Relaxed crystal structures

ZrNbGa (I4/mmm), relaxed in r2SCAN:
{"group": "I4/mmm", "cell": {"a": 3.856, "c": 15.236}, "sites": [["Zr", "4e", 0, 0, 0.1782], ["Nb", "4c", 0, 0.5, 0], ["Ga", "4e", 0, 0, 0.3656]]}

ZrNbGa (P63/mmc), relaxed in r2SCAN:
{"group": "P6_3/mmc", "cell": {"a": 4.774, "c": 5.569}, "sites": [["Nb", "2a", 0, 0, 0], ["Ga", "2c", "1/3", "2/3", 0.25], ["Zr", "2d", "1/3", "2/3", 0.75]]}
